Relaxed crystal structures

Cs2NaGaF6 (R-3m), relaxed in r2SCAN:
{"group": "R-3m", "cell": {"a": 6.227, "c": 30.17}, "sites": [["Cs", "6c", 0, 0, 0.1278], ["Cs", "6c", 0, 0, 0.2818], ["Na", "6c", 0, 0, 0.403], ["Ga", "3a", 0, 0, 0], ["Ga", "3b", 0, 0, 0.5], ["F", "18h", 0.1411, 0.8589, 0.4621], ["F", "18h", 0.1458, 0.8542, 0.036]]}
